Relaxed structures from a DFT study of interstitial H at the threading mixed (a+c) dislocation in GaN (P63mc)

They can include metastable forms and reference structures, such as a clean host or a free molecule. Learned potentials proposed many of the starting structures, and made any amorphous part.

The defect in the dipole's cell (Ga336HN336, charge -2, net moment 1 μB), relaxed in r2SCAN:
673
Lattice="19.2073 -19.3712 2.4399 18.9034 19.3712 -3.2153 0 0 10.3674" pbc="T T T"
N 13.82 11.975 -1.962
N 21.737 9.212 -1.757
N 17.023 11.969 -1.764
N 23.371 11.992 -1.768
N 20.218 11.976 -1.703
N 15.642 14.813 -1.626
N 18.818 14.758 -1.571
N 21.975 14.76 -1.589
Ga 28.056 7.446 -1.529
Ga 13.731 10.116 -1.433
Ga 26.47 10.16 -1.373
N 20.663 17.537 -1.378
N 17.489 17.566 -1.364
Ga 15.323 7.272 -1.327
Ga 26.626 4.714 -1.178
Ga 24.927 7.422 -1.218
Ga 16.933 10.102 -1.197
Ga 23.324 10.156 -1.165
Ga 15.41 12.928 -1.163
Ga 24.965 12.915 -1.166
Ga 18.567 7.341 -1.113
Ga 21.772 7.386 -1.084
Ga 20.145 10.127 -1.107
Ga 23.507 4.653 -0.978
Ga 18.624 12.892 -1.045
Ga 21.811 12.905 -1.046
Ga 20.335 4.611 -0.929
Ga 17.239 15.684 -0.887
Ga 20.416 15.671 -0.874
Ga 25.423 1.931 -0.788
Ga 32.19 1.22 -0.659
Ga 19.122 1.826 -0.654
Ga 22.275 1.871 -0.693
Ga 19.104 18.447 -0.657
Ga 35.34 0.956 -0.606
N 32.578 4.779 -0.388
N 7.092 4.649 -0.261
Ga 12.847 0.541 -0.126
Ga 34.168 3.759 -0.126
N 10.368 4.58 -0.084
Ga 9.888 0.846 0.047
N 8.876 7.405 -0.038
Ga 3.582 0.923 0.082
Ga 6.744 0.918 0.063
N 29.565 4.8 0.229
N 10.549 10.214 0.158
Ga 16.778 -3.799 0.295
Ga 5.456 3.703 0.282
N 12.137 7.314 0.275
Ga 8.665 3.673 0.354
N 27.994 7.473 0.411
N 31.845 -4.582 0.541
N 13.751 4.393 0.45
Ga 7.223 6.483 0.469
N 13.768 10.134 0.534
Ga 11.937 3.581 0.585
N 15.352 7.259 0.643
N 26.424 10.185 0.571
N 12.208 -4.774 0.724
Ga 31.196 4.065 0.695
Ga 10.438 6.424 0.676
N 24.902 7.423 0.728
Ga 15.402 -6.591 0.82
N 26.594 4.701 0.763
N 18.581 7.323 0.848
N 16.95 10.106 0.768
N 20.141 10.131 0.849
N 23.3 10.168 0.785
N 15.43 12.948 0.804
N 24.921 12.948 0.783
N 10.657 -7.439 0.882
N 17.124 4.496 0.932
Ga 29.619 6.599 0.861
N 21.768 7.378 0.869
Ga 12.103 9.21 0.944
N 18.619 12.911 0.913
N 21.786 12.929 0.907
Ga 31.419 -6.338 1.02
N 20.352 4.583 1.03
N 23.508 4.638 0.971
N 33.508 -1.711 1.08
N 28.626 2.02 1.057
Ga 13.687 6.29 1.069
Ga 28.035 9.27 1.051
N 17.219 15.726 1.067
N 20.383 15.708 1.079
N 7.573 -7.388 1.243
Ga 13.849 -4.059 1.179
N 25.437 1.914 1.165
Ga 13.742 12.029 1.243
Ga 12.289 -6.586 1.33
N 9.242 -4.668 1.275
N 30.281 -0.53 1.276
N 32.226 1.323 1.282
N 15.989 1.648 1.339
N 19.141 1.784 1.303
N 22.293 1.846 1.262
Ga 28.201 3.843 1.345
Ga 26.514 6.535 1.284
Ga 15.309 9.154 1.27
Ga 24.898 9.248 1.34
N 19.075 18.493 1.297
N 27.246 -0.76 1.397
N 35.361 1.013 1.354
Ga 16.968 6.389 1.431
Ga 10.708 -9.244 1.492
N 6.191 -4.608 1.519
Ga 33.213 -3.625 1.482
N 24.163 -0.901 1.51
Ga 23.379 6.486 1.501
Ga 18.538 9.191 1.452
Ga 21.739 9.224 1.474
Ga 16.979 11.969 1.456
Ga 20.195 11.972 1.525
Ga 23.369 11.99 1.467
N 29.072 -3.403 1.616
N 11.204 -1.985 1.566
N 21.029 -0.956 1.597
Ga 15.568 3.525 1.572
Ga 25.124 3.756 1.619
Ga 20.201 6.448 1.552
Ga 21.947 14.746 1.642
Ga 15.543 14.789 1.586
N 8.072 -1.848 1.701
N 14.748 -1.364 1.691
N 17.871 -1.05 1.692
Ga 18.798 3.653 1.727
Ga 21.987 3.704 1.729
Ga 18.768 14.743 1.653
Ga 9.183 -6.506 1.785
N 26.068 -3.655 1.786
N 4.92 -1.829 1.792
Ga 35.146 -0.878 1.805
Ga 32.089 -0.643 1.843
N 12.824 0.572 1.804
N 34.148 3.852 1.809
Ga 20.63 17.514 1.849
Ga 10.843 -3.823 1.854
N 22.946 -3.704 1.85
Ga 27.094 1.079 1.856
Ga 30.324 1.4 1.914
Ga 17.457 17.529 1.86
N 19.829 -3.746 1.971
N 3.61 0.946 2.037
N 6.768 0.944 2.017
N 9.9 0.885 1.998
Ga 20.777 0.916 2.025
Ga 23.931 0.963 1.95
N 23.08 -14.723 2.137
N 21.608 -6.493 2.141
N 24.799 -6.465 2.095
Ga 28.914 -1.616 2.058
Ga 17.646 0.837 2.079
Ga 33.834 1.991 2.117
N 19.908 -14.726 2.201
N 23.27 -9.232 2.235
N 28.061 -6.412 2.231
N 16.751 -3.881 2.23
Ga 7.789 -3.707 2.151
Ga 25.813 -1.776 2.194
Ga 14.646 0.583 2.241
N 5.482 3.724 2.24
N 21.636 -11.985 2.266
N 24.837 -11.966 2.255
N 20.094 -9.255 2.339
N 26.495 -9.196 2.305
N 18.467 -6.542 2.345
Ga 4.666 -3.689 2.289
Ga 22.665 -1.835 2.29
N 8.694 3.704 2.316
N 16.787 -14.67 2.384
N 18.48 -11.978 2.427
Ga 19.521 -1.881 2.392
Ga 12.874 -1.394 2.403
Ga 9.713 -0.999 2.397
N 7.245 6.496 2.429
Ga 27.799 -4.477 2.485
Ga 16.374 -2.035 2.513
Ga 3.368 -0.921 2.528
Ga 6.536 -0.926 2.476
N 11.962 3.6 2.539
N 31.082 3.791 2.509
Ga 19.619 -18.455 2.56
N 16.943 -9.262 2.606
Ga 21.445 -4.625 2.628
Ga 24.582 -4.581 2.551
N 10.472 6.435 2.643
Ga 21.486 -15.685 2.741
N 15.346 -11.941 2.745
Ga 11.563 1.707 2.726
Ga 8.391 1.826 2.745
Ga 5.222 1.857 2.736
Ga 18.342 -15.688 2.848
Ga 23.235 -7.371 2.794
Ga 26.458 -7.303 2.84
N 15.343 -6.563 2.759
Ga 18.367 -4.688 2.826
Ga 2.053 1.846 2.761
N 29.556 6.548 2.798
Ga 20.07 -12.925 2.941
Ga 23.234 -12.903 2.857
Ga 21.703 -10.155 2.921
Ga 24.887 -10.113 2.898
Ga 20.086 -7.416 2.919
Ga 32.687 4.685 2.858
N 12.135 9.193 2.918
N 13.797 -9.243 3.002
N 31.433 -6.331 2.969
N 13.727 -3.778 2.997
Ga 7.109 4.626 2.96
N 13.745 6.292 3.047
N 27.986 9.246 2.991
Ga 18.558 -10.172 3.106
Ga 28.103 -10.089 3.056
Ga 10.367 4.542 3.127
Ga 16.944 -12.901 3.173
N 12.217 -11.897 3.186
Ga 16.971 -7.447 3.218
Ga 29.746 -7.239 3.217
N 26.459 6.495 3.227
Ga 8.863 7.402 3.177
N 15.36 9.13 3.239
N 13.836 11.968 3.211
N 12.225 -6.527 3.27
Ga 15.314 -4.726 3.316
N 28.105 3.758 3.282
N 24.872 9.234 3.286
Ga 15.423 -10.152 3.438
N 10.652 -9.207 3.433
N 33.226 -3.545 3.432
N 17.001 6.364 3.396
N 18.562 9.18 3.413
N 21.738 9.212 3.426
Ga 10.51 10.238 3.362
N 17.029 11.966 3.421
N 23.372 11.992 3.416
N 15.538 3.519 3.522
Ga 29.709 4.745 3.477
N 20.196 6.423 3.508
N 23.348 6.457 3.45
Ga 12.088 7.307 3.483
N 20.221 11.974 3.481
N 15.689 14.808 3.542
Ga 13.842 -12.814 3.585
N 25.059 3.708 3.565
N 18.834 14.756 3.61
N 21.981 14.759 3.594
Ga 13.848 -7.451 3.663
N 9.123 -6.463 3.728
N 18.766 3.619 3.687
N 21.939 3.664 3.682
Ga 13.776 4.423 3.68
Ga 28.056 7.447 3.655
Ga 13.735 10.114 3.743
N 10.746 -3.738 3.788
N 35.133 -0.825 3.758
N 32.095 -0.61 3.783
N 27.029 1.038 3.814
Ga 26.47 10.161 3.811
N 20.667 17.538 3.806
N 17.498 17.567 3.82
Ga 12.279 -10.114 3.86
N 23.864 0.917 3.906
N 30.276 1.333 3.855
Ga 15.324 7.271 3.856
Ga 12.359 -4.729 3.97
Ga 31.469 -4.357 3.995
N 28.832 -1.612 4.003
N 17.598 0.792 4.029
N 20.72 0.867 3.978
Ga 26.625 4.716 4.006
Ga 24.927 7.423 3.966
Ga 16.934 10.101 3.986
Ga 23.324 10.156 4.019
Ga 15.42 12.932 4.015
Ga 24.966 12.915 4.018
Ga 10.724 -7.421 4.127
N 7.723 -3.656 4.097
N 33.841 2.071 4.068
Ga 17.089 4.548 4.146
Ga 18.567 7.341 4.07
Ga 21.771 7.387 4.1
Ga 20.145 10.126 4.076
Ga 18.628 12.892 4.136
Ga 21.813 12.905 4.137
N 4.617 -3.648 4.239
N 22.599 -1.886 4.244
N 25.738 -1.823 4.153
N 14.607 0.551 4.174
Ga 23.505 4.656 4.206
N 19.462 -1.938 4.346
Ga 33.483 -1.769 4.299
N 12.82 -1.324 4.338
Ga 28.582 2.077 4.288
Ga 20.334 4.612 4.255
Ga 17.262 15.683 4.293
Ga 20.425 15.671 4.309
N 6.482 -0.878 4.431
N 9.655 -0.947 4.356
Ga 25.416 1.94 4.395
N 19.645 -18.423 4.517
Ga 7.598 -7.389 4.484
Ga 9.272 -4.693 4.52
N 24.532 -4.627 4.506
N 27.7 -4.559 4.451
N 16.367 -2.117 4.462
N 3.325 -0.878 4.481
Ga 30.284 -0.553 4.531
Ga 32.188 1.225 4.522
Ga 19.121 1.826 4.53
Ga 22.272 1.873 4.49
Ga 19.109 18.449 4.526
N 21.383 -4.672 4.578
Ga 27.25 -0.75 4.64
Ga 35.338 0.955 4.577
Ga 15.973 1.723 4.562
N 21.505 -15.662 4.694
N 23.203 -7.394 4.749
Ga 29.293 -3.447 4.69
Ga 24.156 -0.876 4.739
N 11.501 1.788 4.684
N 2.011 1.888 4.715
N 5.182 1.896 4.691
N 8.354 1.872 4.702
N 18.352 -15.653 4.797
N 23.242 -12.89 4.811
N 26.444 -7.341 4.806
N 18.282 -4.749 4.769
Ga 6.182 -4.623 4.755
Ga 11.152 -2.073 4.801
Ga 21.016 -0.92 4.826
N 32.58 4.78 4.797
N 20.063 -12.909 4.891
N 21.685 -10.156 4.872
N 24.888 -10.119 4.857
N 20.033 -7.439 4.866
Ga 8.04 -1.881 4.928
Ga 14.724 -1.282 4.93
Ga 17.857 -0.99 4.915
N 7.092 4.649 4.923
N 28.127 -10.099 5.024
Ga 26.112 -3.619 5.007
Ga 4.89 -1.851 5.021
N 16.918 -12.873 5.115
N 18.521 -10.172 5.05
Ga 22.947 -3.672 5.082
Ga 12.847 0.541 5.058
Ga 34.169 3.76 5.057
N 10.368 4.58 5.099
N 8.876 7.406 5.145
N 16.898 -7.478 5.16
N 29.766 -7.259 5.193
Ga 19.826 -3.708 5.206
Ga 9.888 0.846 5.23
Ga 6.744 0.918 5.246
Ga 18.092 -17.519 5.266
Ga 24.795 -6.422 5.316
N 15.191 -4.819 5.252
Ga 3.582 0.923 5.265
N 10.551 10.215 5.339
Ga 19.958 -14.763 5.435
Ga 23.114 -14.748 5.366
N 15.367 -10.164 5.379
Ga 21.615 -6.463 5.372
Ga 28.042 -6.338 5.432
N 29.565 4.798 5.414
N 13.78 -12.838 5.524
Ga 21.667 -11.993 5.499
Ga 24.849 -11.967 5.48
Ga 23.281 -9.213 5.464
Ga 26.487 -9.171 5.525
Ga 16.778 -3.798 5.479
Ga 5.456 3.703 5.466
Ga 8.665 3.673 5.537
N 12.137 7.314 5.459
Ga 16.86 -14.724 5.624
Ga 20.123 -9.244 5.576
N 13.772 -7.485 5.602
Ga 18.492 -6.513 5.585
N 13.751 4.393 5.634
N 27.994 7.472 5.594
Ga 18.533 -11.997 5.665
Ga 7.224 6.483 5.652
N 13.771 10.129 5.715
N 12.216 -10.138 5.799
Ga 16.993 -9.272 5.848
Ga 11.937 3.58 5.768
N 15.353 7.257 5.827
N 26.425 10.184 5.755
N 12.208 -4.774 5.907
N 31.855 -4.547 5.87
Ga 31.197 4.066 5.877
N 26.596 4.696 5.948
Ga 10.438 6.423 5.86
N 24.903 7.421 5.912
Ga 15.415 -11.978 5.986
Ga 15.402 -6.591 6.004
Ga 29.619 6.598 6.045
N 18.582 7.322 6.032
N 16.952 10.103 5.951
N 20.143 10.13 6.033
N 23.301 10.167 5.969
N 15.434 12.947 5.988
N 24.922 12.948 5.966
N 10.658 -7.439 6.065
N 17.125 4.495 6.115
N 21.77 7.377 6.053
Ga 12.104 9.207 6.128
N 18.622 12.911 6.096
N 21.787 12.929 6.09
Ga 13.856 -9.276 6.246
Ga 31.475 -6.33 6.194
N 28.631 2.01 6.242
N 20.354 4.582 6.214
N 23.511 4.634 6.156
Ga 28.035 9.269 6.235
N 33.526 -1.705 6.257
Ga 13.688 6.289 6.253
N 17.235 15.725 6.253
N 20.389 15.708 6.263
Ga 12.286 -11.939 6.429
N 7.573 -7.388 6.426
Ga 13.849 -4.058 6.363
N 22.295 1.844 6.446
N 25.444 1.904 6.351
Ga 13.767 12 6.444
Ga 12.289 -6.586 6.514
N 9.243 -4.667 6.459
N 30.298 -0.547 6.463
N 35.364 1.016 6.538
N 32.229 1.317 6.466
N 15.99 1.647 6.523
N 19.142 1.783 6.487
Ga 28.203 3.835 6.529
Ga 26.515 6.531 6.468
Ga 15.313 9.148 6.454
Ga 24.899 9.247 6.524
N 19.078 18.494 6.481
N 27.26 -0.787 6.587
Ga 16.969 6.387 6.615
Ga 18.539 9.189 6.636
Ga 16.985 11.967 6.638
Ga 10.708 -9.244 6.675
N 6.193 -4.608 6.702
Ga 33.286 -3.631 6.656
N 29.106 -3.434 6.71
N 24.17 -0.905 6.693
Ga 20.202 6.447 6.736
Ga 23.381 6.483 6.685
Ga 21.74 9.222 6.658
Ga 20.197 11.971 6.708
Ga 23.37 11.989 6.65
N 11.204 -1.985 6.75
N 21.033 -0.957 6.781
Ga 15.57 3.524 6.756
Ga 25.127 3.75 6.804
Ga 18.78 14.741 6.839
Ga 21.951 14.746 6.826
Ga 15.578 14.785 6.783
H 30.061 -3.725 6.947
N 8.073 -1.848 6.884
N 14.749 -1.364 6.875
N 17.872 -1.051 6.876
Ga 18.799 3.652 6.911
Ga 21.988 3.703 6.913
Ga 9.183 -6.506 6.968
Ga 10.844 -3.823 7.037
N 22.963 -3.704 7.036
N 26.116 -3.654 6.971
N 4.922 -1.829 6.976
Ga 35.155 -0.876 6.987
Ga 32.108 -0.645 7.025
N 12.825 0.572 6.988
Ga 27.103 1.068 7.042
N 34.148 3.851 6.993
Ga 17.463 17.53 7.045
Ga 20.633 17.515 7.034
Ga 23.933 0.961 7.136
Ga 30.334 1.4 7.099
N 18.055 -17.464 7.221
N 19.836 -3.746 7.156
Ga 28.919 -1.599 7.23
N 3.611 0.946 7.22
N 6.769 0.944 7.201
N 9.9 0.885 7.181
Ga 20.778 0.915 7.209
N 23.08 -14.723 7.321
N 21.612 -6.491 7.324
N 24.806 -6.462 7.277
Ga 7.79 -3.707 7.335
Ga 17.647 0.837 7.263
Ga 33.837 1.99 7.301
N 19.908 -14.726 7.385
N 21.637 -11.984 7.45
N 24.838 -11.965 7.438
N 23.272 -9.229 7.419
N 28.07 -6.407 7.407
N 16.754 -3.881 7.414
Ga 25.81 -1.777 7.386
Ga 14.647 0.583 7.425
N 5.482 3.724 7.424
N 20.095 -9.254 7.523
N 26.498 -9.195 7.488
N 18.469 -6.542 7.529
Ga 4.67 -3.689 7.473
Ga 22.668 -1.834 7.476
N 8.694 3.704 7.499
N 16.788 -14.669 7.568
N 18.48 -11.977 7.61
Ga 19.523 -1.881 7.577
Ga 12.875 -1.394 7.586
Ga 9.713 -0.999 7.581
N 7.244 6.495 7.613
Ga 19.618 -18.456 7.743
Ga 24.601 -4.579 7.73
Ga 27.79 -4.496 7.691
Ga 16.375 -2.035 7.697
Ga 3.371 -0.92 7.711
Ga 6.538 -0.925 7.66
N 11.963 3.6 7.722
N 31.081 3.785 7.691
N 16.944 -9.261 7.79
Ga 21.454 -4.624 7.811
N 10.472 6.434 7.826
Ga 21.486 -15.685 7.924
N 15.347 -11.94 7.928
N 15.343 -6.563 7.942
Ga 11.563 1.706 7.91
Ga 2.054 1.846 7.944
Ga 8.392 1.826 7.929
Ga 5.223 1.857 7.919
Ga 18.342 -15.688 8.031
Ga 23.234 -12.902 8.04
Ga 23.239 -7.368 7.977
Ga 26.461 -7.305 8.021
Ga 18.371 -4.687 8.009
Ga 32.686 4.683 8.042
N 29.556 6.545 7.982
Ga 20.07 -12.925 8.125
Ga 21.704 -10.154 8.105
Ga 24.888 -10.113 8.082
Ga 20.088 -7.414 8.103
Ga 7.109 4.626 8.144
N 12.136 9.192 8.101
Ga 28.104 -10.091 8.239
N 13.798 -9.243 8.186
N 31.445 -6.362 8.16
N 13.728 -3.778 8.181
N 13.746 6.292 8.231
N 27.986 9.245 8.175
Ga 18.559 -10.171 8.289
Ga 10.367 4.541 8.311
Ga 16.945 -12.9 8.357
N 12.217 -11.897 8.369
Ga 16.972 -7.446 8.401
Ga 29.738 -7.255 8.4
N 26.46 6.493 8.411
Ga 8.863 7.4 8.361
N 15.357 9.133 8.423
N 12.225 -6.528 8.454
Ga 15.315 -4.726 8.499
N 28.105 3.752 8.466
N 24.872 9.233 8.47
Ga 15.423 -10.151 8.622
N 10.652 -9.208 8.617
N 33.293 -3.532 8.6
N 17 6.365 8.58
N 23.348 6.455 8.634
N 18.561 9.181 8.596
Ga 10.509 10.227 8.552
N 15.539 3.518 8.706
N 25.062 3.702 8.749
Ga 29.709 4.742 8.66
N 20.196 6.423 8.692
Ga 12.089 7.305 8.668
Ga 13.842 -12.813 8.769
Ga 13.849 -7.451 8.846
N 9.123 -6.463 8.911
N 35.139 -0.824 8.943
N 18.766 3.619 8.87
N 21.941 3.662 8.866
Ga 13.777 4.423 8.865
Ga 12.279 -10.115 9.044
N 10.746 -3.739 8.972
N 32.102 -0.617 8.966
N 27.041 1.018 8.996
N 30.276 1.322 9.036
Ga 31.64 -4.511 9.056
N 23.868 0.912 9.09
Ga 12.36 -4.729 9.154
N 28.872 -1.675 9.179
N 17.599 0.792 9.212
N 20.722 0.865 9.162
Ga 10.724 -7.421 9.31
N 7.724 -3.656 9.28
N 25.75 -1.832 9.338
N 33.841 2.069 9.252
Ga 17.09 4.548 9.33
N 4.619 -3.648 9.423
N 22.605 -1.888 9.428
N 14.608 0.551 9.358
N 19.464 -1.939 9.53
Ga 33.494 -1.767 9.49
N 12.82 -1.324 9.521
N 9.656 -0.947 9.54
Ga 28.585 2.073 9.474
N 27.732 -4.578 9.64
N 16.368 -2.117 9.646
N 6.483 -0.878 9.615
N 19.647 -18.422 9.7
Ga 7.598 -7.39 9.668
Ga 9.272 -4.693 9.703
N 24.543 -4.63 9.683
N 3.327 -0.877 9.665
Ga 30.291 -0.56 9.717
Ga 15.973 1.723 9.746
N 21.387 -4.673 9.76
Ga 27.271 -0.77 9.833
N 21.506 -15.662 9.878
N 23.203 -7.394 9.932
Ga 6.183 -4.623 9.939
Ga 24.164 -0.879 9.927
N 11.501 1.788 9.867
N 2.012 1.888 9.898
N 5.183 1.896 9.874
N 8.354 1.872 9.885
N 18.352 -15.652 9.981
N 23.242 -12.89 9.995
N 24.887 -10.12 10.04
N 20.033 -7.439 10.05
N 26.442 -7.345 9.987
N 18.283 -4.749 9.952
Ga 11.153 -2.073 9.984
Ga 21.02 -0.921 10.01
N 20.063 -12.908 10.074
N 21.684 -10.156 10.056
Ga 29.235 -3.442 10.137
Ga 8.041 -1.881 10.112
Ga 14.724 -1.282 10.114
Ga 17.858 -0.99 10.099
N 18.52 -10.172 10.234
N 28.126 -10.102 10.206
Ga 26.116 -3.626 10.209
Ga 4.891 -1.851 10.205
N 16.918 -12.874 10.299
N 16.898 -7.478 10.344
Ga 22.953 -3.675 10.266
N 29.759 -7.271 10.374
N 15.191 -4.819 10.436
Ga 19.829 -3.709 10.39
Ga 18.095 -17.518 10.45
Ga 23.114 -14.748 10.55
Ga 24.794 -6.425 10.503
Ga 19.958 -14.763 10.619
N 15.367 -10.165 10.563
Ga 23.28 -9.213 10.648
Ga 21.615 -6.463 10.556
Ga 28.038 -6.364 10.637
N 13.779 -12.84 10.708
Ga 21.667 -11.993 10.683
Ga 24.848 -11.968 10.664
Ga 26.485 -9.176 10.711
Ga 16.86 -14.724 10.808
Ga 18.532 -11.997 10.849
Ga 20.123 -9.244 10.759
N 13.771 -7.485 10.786
Ga 18.493 -6.514 10.769
N 12.216 -10.139 10.983
Ga 16.993 -9.273 11.031
Ga 15.414 -11.978 11.17
Ga 13.856 -9.276 11.43
Ga 12.286 -11.94 11.612
N 18.057 -17.464 12.405
